Relaxed point defects in ZnMg2Cd3O6 (C2/m)

Each is one defect in a periodic cell, named by the atoms that it adds and removes. Nearby atoms may have rearranged, and its site needn't be the most stable one. Unless it was free, the lattice is the bulk crystal's, which may come from another functional.

One O vacancy (Cd24Mg16O47Zn8), loosely relaxed in r2SCAN:
95
Lattice="10.893 0 -0.0006 -1.8162 9.4304 5.2447 -1.8162 -9.4304 5.2447" pbc="T T T"
Zn 0.006 0 0.013
O 0.934 -1.598 1.139
O 6.383 -1.583 1.135
O 9.062 0 1.143
O 0.933 1.598 1.139
O 6.383 1.583 1.135
Cd 4.462 -1.419 2.549
Cd 4.462 1.419 2.549
Cd 4.54 -4.683 2.623
Cd 1.822 -3.142 2.642
Cd 7.248 -3.137 2.618
Cd -0.885 -1.547 2.619
Cd 1.971 0 2.565
Cd 7.255 0 2.636
Cd -0.886 1.546 2.619
Cd 1.823 3.142 2.642
Cd 7.249 3.136 2.618
Cd 4.54 4.683 2.622
O 5.407 -3.077 4.048
O 5.408 3.077 4.048
O -0.031 -6.283 4.066
O 5.43 -6.303 4.094
O 2.732 -4.733 4.103
O 8.173 -4.708 4.092
O -0.017 -3.128 4.105
O 8.179 -1.588 4.099
O 0.074 -0.001 4.063
O 8.179 1.587 4.099
O -0.017 3.126 4.105
O 2.732 4.732 4.103
O 8.174 4.707 4.092
O -0.032 6.282 4.067
O 5.43 6.302 4.095
O 2.689 -1.62 4.17
O 5.511 -0.001 4.162
O 2.689 1.619 4.17
Mg 6.376 -7.85 5.245
Mg 0.842 -7.732 5.188
Mg 9.057 -6.27 5.238
Zn 0.904 -4.678 5.246
Zn 6.345 -4.703 5.234
Mg 3.634 -3.132 5.242
Mg 9.074 -3.136 5.239
Mg 0.91 -1.563 5.246
Mg 6.349 -1.575 5.235
Zn -1.802 0 5.226
Zn 3.632 0 5.249
Mg 0.91 1.563 5.246
Mg 6.349 1.574 5.235
Mg 3.634 3.132 5.242
Mg 9.074 3.136 5.24
Zn 0.904 4.677 5.246
Zn 6.345 4.703 5.234
Mg 9.057 6.269 5.239
Mg 0.841 7.732 5.188
Mg 6.376 7.849 5.245
Mg 3.63 -6.293 5.254
Mg 3.63 6.293 5.254
O 1.811 -6.314 6.387
O 7.275 -6.311 6.389
O -0.93 -4.72 6.386
O 4.524 -4.714 6.374
O 1.821 -3.14 6.422
O 7.265 -3.127 6.378
O -0.893 -1.585 6.401
O 4.553 -1.594 6.409
O 1.784 0 6.435
O 7.266 0 6.41
O -0.892 1.586 6.402
O 4.553 1.594 6.41
O 1.822 3.14 6.421
O 7.265 3.127 6.378
O -0.931 4.72 6.386
O 4.524 4.714 6.374
O 1.811 6.313 6.387
O 7.274 6.311 6.389
Cd 8.158 -4.731 7.852
Cd 0.006 -3.163 7.862
Cd 5.443 -3.163 7.863
Cd 2.72 -1.57 7.868
Cd 8.166 -1.553 7.859
Cd -0.006 0 7.894
Cd 5.45 0 7.861
Cd 2.72 1.569 7.868
Cd 8.166 1.553 7.859
Cd 0.006 3.163 7.862
Cd 5.443 3.163 7.863
Cd 8.158 4.731 7.852
O 6.358 -1.592 9.34
O 3.665 -0.001 9.335
O 6.358 1.591 9.341
O 0.873 -1.552 9.419
O -1.739 0 9.437
O 0.873 1.552 9.419
Zn 1.916 0 10.461

One O vacancy (Cd24Mg16O47Zn8, charge +1, atomic moments summing to 0.6 μB), loosely relaxed in r2SCAN:
95
Lattice="10.893 0 -0.0006 -1.8162 9.4304 5.2447 -1.8162 -9.4304 5.2447" pbc="T T T"
Zn 0.021 -0.003 0.001
O 0.968 -1.579 1.147
O 6.358 -1.56 1.143
O 9.075 -0.002 1.137
O 0.968 1.573 1.147
O 6.357 1.557 1.144
Cd 4.543 -4.703 2.622
Cd 1.82 -3.162 2.63
Cd 7.261 -3.149 2.614
Cd -0.889 -1.554 2.616
Cd 4.516 -1.502 2.615
Cd 1.889 -0.003 2.614
Cd 7.278 -0.002 2.632
Cd -0.889 1.548 2.615
Cd 4.515 1.496 2.613
Cd 7.262 3.144 2.614
Cd 1.819 3.157 2.63
Cd 4.543 4.699 2.622
O -0.021 -6.277 4.065
O 5.433 -6.321 4.094
O 2.734 -4.742 4.104
O 8.182 -4.713 4.088
O -0.011 -3.12 4.095
O 5.422 -3.111 4.071
O 2.708 -1.599 4.118
O 8.17 -1.593 4.095
O 0.051 -0.003 4.081
O 5.476 -0.003 4.114
O 2.709 1.594 4.118
O 8.169 1.587 4.095
O -0.011 3.113 4.095
O 5.421 3.105 4.069
O 2.733 4.735 4.106
O 8.182 4.707 4.088
O -0.019 6.268 4.067
O 5.433 6.315 4.095
Mg 6.389 -7.855 5.235
Mg 0.843 -7.725 5.166
Mg 9.064 -6.27 5.228
Zn 0.902 -4.681 5.232
Zn 6.353 -4.712 5.227
Mg 3.64 -3.149 5.244
Mg 9.075 -3.142 5.236
Mg 0.905 -1.569 5.244
Mg 6.359 -1.587 5.241
Zn -1.804 -0.003 5.225
Mg 0.905 1.563 5.244
Mg 6.359 1.58 5.24
Mg 3.64 3.144 5.245
Mg 9.075 3.136 5.236
Zn 0.901 4.672 5.234
Zn 6.353 4.707 5.228
Mg 9.065 6.264 5.228
Mg 0.844 7.719 5.167
Mg 6.39 7.85 5.235
Mg 3.635 -6.304 5.254
Zn 3.63 -0.003 5.268
Mg 3.633 6.301 5.255
O 1.826 -6.357 6.403
O 7.28 -6.321 6.382
O -0.918 -4.725 6.377
O 4.522 -4.728 6.382
O 1.828 -3.137 6.398
O 7.271 -3.134 6.381
O -0.892 -1.591 6.403
O 4.553 -1.595 6.393
O 1.792 -0.002 6.418
O 7.258 -0.003 6.386
O -0.892 1.586 6.402
O 4.554 1.589 6.393
O 1.829 3.131 6.398
O 7.271 3.129 6.38
O -0.917 4.719 6.378
O 4.521 4.724 6.382
O 7.28 6.315 6.383
O 1.826 6.356 6.406
Cd 8.163 -4.731 7.846
Cd 8.163 4.725 7.846
Cd 0.011 -3.163 7.856
Cd 5.45 -3.164 7.86
Cd 2.727 -1.571 7.86
Cd 8.172 -1.557 7.852
Cd 0 -0.002 7.885
Cd 5.464 -0.004 7.854
Cd 2.728 1.565 7.861
Cd 8.171 1.551 7.851
Cd 0.011 3.158 7.856
Cd 5.449 3.159 7.86
O 6.377 -1.593 9.336
O 3.691 -0.003 9.322
O 6.377 1.588 9.335
O 0.881 -1.543 9.419
O -1.725 -0.004 9.431
O 0.88 1.54 9.419
Zn 1.954 -0.002 10.421

One O vacancy (Cd48Mg32O95Zn16, charge +2), relaxed in r2SCAN:
191
Lattice="-9.0789 0 10.4896 1.8142 -9.4304 10.4891 1.8142 9.4304 10.4891" pbc="T T T"
O 0.051 0.021 4.052
Zn -1.833 -0.009 5.265
O -0.888 -1.569 6.371
O -3.653 -0.002 6.401
O -0.884 1.582 6.369
Cd -0.01 -3.134 7.853
Cd -2.722 -1.556 7.868
Cd -5.449 -0.013 7.863
Cd 0.018 0.002 7.863
Cd -2.693 1.559 7.852
Cd 0.014 3.148 7.866
O 0.905 -4.674 9.32
O -1.836 -3.109 9.343
O 0.906 -1.583 9.341
O -1.773 -0.002 9.337
O -4.494 1.585 9.319
O 0.912 1.586 9.342
O -1.809 3.126 9.342
O 0.939 4.704 9.343
O 0.967 -7.852 9.44
O -4.564 -1.552 9.369
O -7.275 0.052 9.439
Mg 1.723 -6.14 10.391
Mg -6.171 1.566 10.391
Zn 1.738 9.291 10.394
Zn -0.942 -4.676 10.488
Mg -3.637 -3.133 10.498
Mg 1.81 -3.106 10.486
Mg -6.362 -1.564 10.51
Mg -0.898 -1.567 10.489
Zn -3.575 -0.014 10.479
Mg -0.89 1.571 10.491
Mg -3.589 3.143 10.487
Zn -0.896 4.707 10.491
Mg 1.811 6.255 10.487
O -2.728 -4.715 11.646
O 0.011 -3.137 11.63
O -2.721 -1.579 11.642
O -0.014 -0.005 11.643
O -2.719 1.576 11.629
O 0.015 3.121 11.643
O -2.755 4.699 11.644
O 0.012 6.297 11.636
O 0.099 -6.356 11.67
O -5.442 -3.109 11.655
O -8.176 -1.523 11.652
O -5.551 0.048 11.67
O -5.5 3.075 11.659
Cd -1.821 -6.273 13.123
Cd -4.539 -4.719 13.127
Cd 0.902 -4.7 13.124
Cd -7.259 -3.175 13.122
Cd -1.814 -3.152 13.123
Cd -4.524 -1.564 13.124
Cd 0.911 -1.556 13.122
Cd -1.803 0 13.125
Cd -4.512 1.553 13.129
Cd 0.916 1.556 13.123
Cd -1.805 3.148 13.119
Cd -4.525 4.714 13.125
Cd 0.912 4.702 13.122
Cd -1.815 6.263 13.12
Cd 0.897 7.842 13.127
Cd 0.863 -7.885 13.168
Cd -7.233 -0.049 13.171
Cd -7.236 3.193 13.164
O 1.827 -6.338 14.542
O -6.385 1.595 14.548
O -0.924 -7.852 14.597
O -3.641 -6.308 14.604
O -6.333 -4.726 14.606
O -0.88 -4.729 14.586
O -3.635 -3.139 14.599
O 1.817 -3.135 14.59
O -6.35 -1.605 14.597
O -0.914 -1.597 14.591
O -3.614 -0.01 14.597
O 1.84 -0.002 14.604
O -0.914 1.586 14.598
O -3.638 3.126 14.593
O 1.813 3.125 14.602
O -6.323 4.723 14.597
O -0.885 4.716 14.594
O -3.635 6.307 14.598
O 1.816 6.305 14.589
O -0.914 7.849 14.591
Mg -2.727 -7.858 15.745
Mg -5.446 -6.297 15.745
Mg -0.006 -6.293 15.742
Zn -8.167 -4.716 15.739
Zn -2.717 -4.718 15.738
Mg -5.439 -3.151 15.746
Mg 0.002 -3.146 15.738
Mg -8.156 -1.59 15.746
Mg -2.716 -1.584 15.748
Zn 0.001 -0.004 15.738
Mg -8.157 1.574 15.745
Mg -2.716 1.571 15.747
Mg 0.001 3.142 15.741
Zn -2.715 4.716 15.743
Mg -5.439 6.292 15.745
Mg 0.001 6.288 15.738
Mg -2.723 7.853 15.742
Zn -5.422 -0.02 15.766
Mg -5.431 3.149 15.751
Zn -8.155 4.73 15.756
O -4.527 -7.844 16.914
O -7.252 -6.306 16.916
O -1.799 -6.307 16.885
O -4.561 -4.725 16.903
O 0.899 -4.738 16.861
O -7.25 -3.125 16.89
O -1.799 -3.141 16.89
O -4.52 -1.603 16.899
O 0.917 -1.601 16.886
O -7.27 0 16.865
O -1.831 -0.004 16.894
O -4.536 1.582 16.876
O 0.923 1.59 16.901
O -7.246 3.126 16.87
O -1.802 3.124 16.897
O -4.552 4.715 16.894
O 0.888 4.722 16.886
O -7.246 6.301 16.892
O -1.802 6.311 16.892
O -4.528 7.844 16.901
Cd 1.807 -3.182 18.346
Cd 1.804 -0.004 18.347
Cd 1.806 3.153 18.349
Cd -6.352 -7.872 18.379
Cd -3.627 -6.268 18.351
Cd -6.346 -4.711 18.353
Cd -0.904 -4.723 18.358
Cd -3.622 -3.159 18.37
Cd -6.346 -1.562 18.364
Cd -0.905 -1.564 18.363
Cd -3.623 -0.002 18.369
Cd -6.345 1.558 18.362
Cd -0.904 1.558 18.373
Cd -3.625 3.151 18.366
Cd -6.345 4.711 18.365
Cd -0.907 4.715 18.361
Cd -3.625 6.271 18.373
Cd -6.344 7.863 18.351
O -2.717 -4.747 19.849
O -5.463 -3.157 19.849
O -0.018 -3.144 19.835
O -2.727 -1.6 19.845
O 2.693 -1.63 19.815
O -5.417 -0.009 19.84
O 0.052 -0.002 19.849
O -2.714 1.587 19.846
O -5.443 3.127 19.839
O -2.697 4.723 19.848
O -5.461 6.33 19.847
O -5.493 -6.372 19.946
O 0.032 3.136 19.86
Zn -4.539 -4.724 20.987
Mg -1.819 -3.152 20.987
Mg -4.533 -1.58 20.99
Mg 0.888 -1.607 20.977
Zn -7.254 0.003 20.983
Zn -1.81 -0.003 20.986
Mg -4.531 1.571 20.99
Mg 0.926 1.57 20.999
Mg -7.254 3.132 20.984
Mg -1.808 3.139 20.993
Zn -4.531 4.713 20.986
O -6.381 -4.801 22.149
O -3.627 -3.147 22.14
O -6.342 -1.608 22.136
O -0.886 -1.592 22.132
O -3.643 -0.006 22.138
O 1.863 0.015 22.145
O -6.337 1.584 22.134
O -0.87 1.586 22.142
O -3.611 3.127 22.14
O -6.368 4.724 22.131
Cd -5.444 -3.146 23.612
Cd -2.724 -1.563 23.613
Cd -5.444 -0.001 23.612
Cd -0.014 -0.014 23.609
Cd -2.722 1.556 23.614
Cd -5.442 3.148 23.612
O -4.547 -1.585 25.092
O -1.8 -0.001 25.094
O -4.547 1.584 25.101
Mg -6.353 -1.577 26.233
Zn -3.635 -0.001 26.223
Mg -6.351 1.572 26.234
O -5.469 -0.004 27.403

One O vacancy (Cd24Mg16O47Zn8, charge +2), relaxed in HSE06:
95
Lattice="10.893 0 -0.0006 -1.8162 9.4304 5.2447 -1.8162 -9.4304 5.2447" pbc="T T T"
O 6.365 -1.561 1.141
O 6.383 1.582 1.146
O 0.903 -1.517 1.162
O 9.131 0.022 1.166
O 3.521 0.057 1.181
Cd 1.813 -3.167 2.624
Cd 7.253 -3.141 2.601
Cd 4.542 -1.555 2.616
Cd 9.977 -1.581 2.625
Cd 7.255 -0.005 2.621
Cd 4.552 1.561 2.625
Cd 7.261 3.155 2.618
Cd 9.978 4.722 2.625
Cd 1.844 -0.057 2.688
Cd 9.92 1.548 2.689
Cd 1.84 3.206 2.677
O 0.035 0.017 4.045
O 2.677 1.601 4.042
O -0.003 3.097 4.047
O 5.492 -6.299 4.094
O 2.738 -4.751 4.088
O 8.178 -4.675 4.052
O -0.018 -3.151 4.091
O 5.426 -3.123 4.076
O 2.707 -1.619 4.097
O 8.157 -1.568 4.087
O 5.448 -0.003 4.09
O 8.135 1.583 4.109
O 5.425 3.133 4.084
O 2.734 4.744 4.096
O 8.186 4.695 4.085
O -0.015 6.325 4.09
O 5.424 6.309 4.081
O -0.036 -6.365 4.181
Mg 1.099 -7.862 5.13
Mg 8.986 -6.136 5.132
Mg 6.391 -7.858 5.249
Mg 3.681 -6.289 5.23
Zn 0.906 -4.737 5.249
Zn 6.329 -4.68 5.219
Mg 3.625 -3.152 5.24
Mg 9.064 -3.114 5.227
Mg 6.341 -1.58 5.239
Mg 0.914 1.576 5.246
Mg 6.342 1.576 5.244
Mg 3.635 3.16 5.247
Zn 6.343 4.72 5.237
Mg 3.626 6.302 5.24
Mg 9.065 6.263 5.229
Mg 6.346 7.832 5.225
Mg 0.915 -1.6 5.252
Zn 3.641 -0.024 5.257
Zn 9.048 -0.003 5.258
Mg 9.059 3.136 5.251
Zn 0.918 4.743 5.26
Mg 0.899 7.881 5.255
O 1.761 -6.357 6.413
O 7.362 -6.36 6.425
O -0.933 -4.804 6.415
O 4.521 -4.74 6.389
O 1.812 -3.154 6.408
O 7.275 -3.147 6.38
O -0.897 -1.595 6.39
O 4.545 -1.606 6.397
O 1.802 -0.006 6.38
O 7.234 -0.007 6.422
O -0.894 1.582 6.401
O 4.543 1.591 6.386
O 1.824 3.135 6.385
O 7.269 3.125 6.422
O -0.923 4.716 6.389
O 4.513 4.727 6.395
O 1.813 6.336 6.407
O 7.274 6.309 6.386
Cd 5.436 -3.172 7.85
Cd -2.717 -1.57 7.849
Cd 0.002 -0.01 7.844
Cd 5.442 0 7.846
Cd 2.743 1.564 7.847
Cd 0.003 3.16 7.847
Cd 5.442 3.151 7.844
Cd -2.715 4.716 7.848
Cd 2.729 -4.716 7.865
Cd -0.003 -3.142 7.871
Cd 2.724 -1.561 7.861
Cd -2.72 1.561 7.883
Cd 2.723 4.718 7.86
O 6.333 -1.632 9.302
O 0.887 -1.542 9.342
O 3.702 0.004 9.326
O 0.961 1.588 9.302
O -1.821 0.052 9.408
O 6.423 1.582 9.42
Zn 7.184 -0.143 10.379
Zn 1.876 -0.006 10.467

One O vacancy (Cd24Mg16O47Zn8, charge +1, atomic moments summing to 0.6 μB), relaxed in HSE06:
95
Lattice="10.893 0 -0.0006 -1.8162 9.4304 5.2447 -1.8162 -9.4304 5.2447" pbc="T T T"
O 6.36 -1.574 1.142
O 6.379 1.585 1.147
O 0.901 -1.549 1.154
O 3.568 0.033 1.166
O 9.095 0.004 1.158
Cd 1.812 -3.149 2.62
Cd 7.251 -3.141 2.601
Cd 4.532 -1.55 2.613
Cd 9.979 -1.571 2.631
Cd 1.793 0.027 2.629
Cd 7.271 0.002 2.621
Cd -0.873 1.557 2.634
Cd 4.552 1.559 2.63
Cd 1.797 3.116 2.625
Cd 7.274 3.151 2.618
Cd -0.912 4.719 2.634
O 5.475 -6.299 4.092
O 2.737 -4.733 4.085
O 8.177 -4.687 4.054
O -0.022 -3.146 4.091
O 5.421 -3.122 4.075
O 2.695 -1.583 4.065
O 8.154 -1.585 4.087
O 0.011 -0.007 4.108
O 5.47 0 4.086
O 2.719 1.587 4.102
O 8.177 1.588 4.082
O -0.011 3.133 4.111
O 5.443 3.128 4.087
O 2.729 4.704 4.064
O 8.185 4.708 4.088
O -0.021 6.323 4.088
O 5.422 6.306 4.077
O -0.035 -6.357 4.181
Mg 1.074 -7.863 5.157
Mg 3.668 -6.285 5.235
Mg 8.996 -6.156 5.158
Zn 0.904 -4.728 5.248
Zn 6.329 -4.688 5.228
Mg 3.62 -3.139 5.232
Mg 9.066 -3.118 5.235
Mg 0.91 -1.585 5.246
Mg 6.347 -1.576 5.234
Zn 3.633 -0.009 5.241
Zn 9.069 0.002 5.246
Mg 6.362 1.575 5.241
Mg 3.634 3.148 5.241
Mg 9.074 3.135 5.249
Zn 0.912 4.722 5.245
Zn 6.349 4.717 5.235
Mg 3.621 6.29 5.232
Mg 9.067 6.269 5.236
Mg 6.342 7.837 5.23
Mg 6.378 -7.858 5.25
Mg 0.913 1.575 5.263
Mg 0.9 7.867 5.25
O 1.799 -6.341 6.402
O 7.325 -6.331 6.411
O -0.939 -4.769 6.407
O 4.517 -4.729 6.391
O 1.819 -3.141 6.392
O 7.267 -3.142 6.385
O -0.901 -1.605 6.406
O 4.544 -1.594 6.386
O 1.799 -0.008 6.401
O 7.248 -0.004 6.411
O -0.894 1.589 6.425
O 4.563 1.592 6.4
O 1.833 3.13 6.403
O 7.278 3.121 6.415
O -0.931 4.724 6.408
O 4.513 4.722 6.387
O 1.817 6.316 6.391
O 7.269 6.309 6.389
Cd 5.434 -3.167 7.85
Cd 5.445 0.001 7.847
Cd 5.444 3.151 7.848
Cd 2.72 -4.725 7.859
Cd -0.003 -3.165 7.866
Cd -2.717 -1.568 7.853
Cd 2.721 -1.565 7.858
Cd -0.003 -0.017 7.854
Cd -2.72 1.561 7.886
Cd 2.741 1.561 7.853
Cd 0 3.166 7.857
Cd -2.716 4.718 7.854
Cd 2.721 4.719 7.858
O 0.886 -1.568 9.335
O 6.331 -1.617 9.304
O 3.684 0.002 9.326
O 0.945 1.589 9.308
O -1.818 0.043 9.405
O 6.406 1.583 9.414
Zn 7.193 -0.12 10.41
Zn 1.86 -0.01 10.476

One O vacancy (Cd24Mg16O47Zn8), relaxed in HSE06:
95
Lattice="10.893 0 -0.0006 -1.8162 9.4304 5.2447 -1.8162 -9.4304 5.2447" pbc="T T T"
O 0.9 -1.583 1.144
O 6.355 -1.587 1.144
O 3.614 0.012 1.144
O 9.058 -0.013 1.148
O 6.372 1.589 1.15
Cd 1.737 0.123 2.549
Cd 1.812 -3.13 2.62
Cd 7.25 -3.138 2.602
Cd -0.906 -1.552 2.641
Cd 4.521 -1.544 2.614
Cd 7.283 0.01 2.624
Cd -0.765 1.562 2.561
Cd 4.539 1.559 2.638
Cd 1.747 3.022 2.555
Cd 7.284 3.145 2.622
Cd -0.904 4.705 2.644
Cd 4.527 4.695 2.612
O 2.686 -1.557 4.04
O 2.727 4.673 4.039
O 5.46 -6.3 4.088
O 2.739 -4.72 4.08
O 8.174 -4.693 4.052
O -0.025 -3.143 4.093
O 5.418 -3.121 4.076
O 8.15 -1.599 4.089
O 5.491 0.001 4.082
O 8.209 1.593 4.061
O 5.458 3.125 4.089
O 8.182 4.72 4.092
O -0.026 6.321 4.087
O 5.423 6.304 4.074
O -0.037 -6.351 4.181
O -0.013 -0.036 4.168
O 2.762 1.574 4.157
O -0.021 3.17 4.169
Mg 1.061 -7.862 5.172
Mg 3.66 -6.283 5.239
Mg 9.001 -6.167 5.176
Zn 0.904 -4.72 5.247
Zn 6.328 -4.695 5.24
Mg 3.617 -3.132 5.228
Mg 9.068 -3.118 5.243
Mg 0.906 -1.574 5.242
Mg 6.352 -1.574 5.233
Zn -1.809 0.009 5.238
Zn 3.625 -0.002 5.229
Mg 6.374 1.575 5.239
Mg -1.808 3.133 5.249
Mg 3.633 3.138 5.236
Zn 0.914 4.706 5.236
Zn 6.354 4.715 5.236
Mg 3.619 6.28 5.227
Mg 9.069 6.272 5.244
Mg 6.338 7.84 5.237
Mg 0.903 7.853 5.245
Zn 9.018 9.332 5.195
Zn 3.662 9.416 5.242
Mg 6.363 -7.858 5.253
Mg 0.912 1.572 5.264
O 1.833 -6.325 6.387
O 7.287 -6.3 6.394
O -0.947 -4.736 6.394
O 4.513 -4.718 6.394
O 1.827 -3.132 6.38
O 7.261 -3.137 6.392
O -0.904 -1.619 6.429
O 4.543 -1.585 6.379
O 1.796 -0.012 6.42
O 7.259 -0.001 6.406
O -0.894 1.595 6.447
O 4.586 1.592 6.418
O 1.842 3.125 6.419
O 7.285 3.12 6.411
O -0.943 4.733 6.432
O 4.515 4.719 6.381
O 1.822 6.298 6.378
O 7.265 6.312 6.393
Cd -0.002 -3.189 7.865
Cd 5.435 -3.166 7.851
Cd -2.718 -1.569 7.858
Cd 2.718 -1.57 7.857
Cd -0.006 -0.022 7.86
Cd 5.447 0.001 7.851
Cd -2.72 1.562 7.89
Cd 2.739 1.558 7.854
Cd 0 3.172 7.861
Cd 5.445 3.153 7.852
Cd -2.719 4.723 7.86
Cd 2.721 4.72 7.857
O 0.886 -1.591 9.327
O 6.328 -1.603 9.307
O 3.668 -0.001 9.327
O 0.934 1.59 9.307
O -1.815 0.037 9.405
O 6.394 1.585 9.411
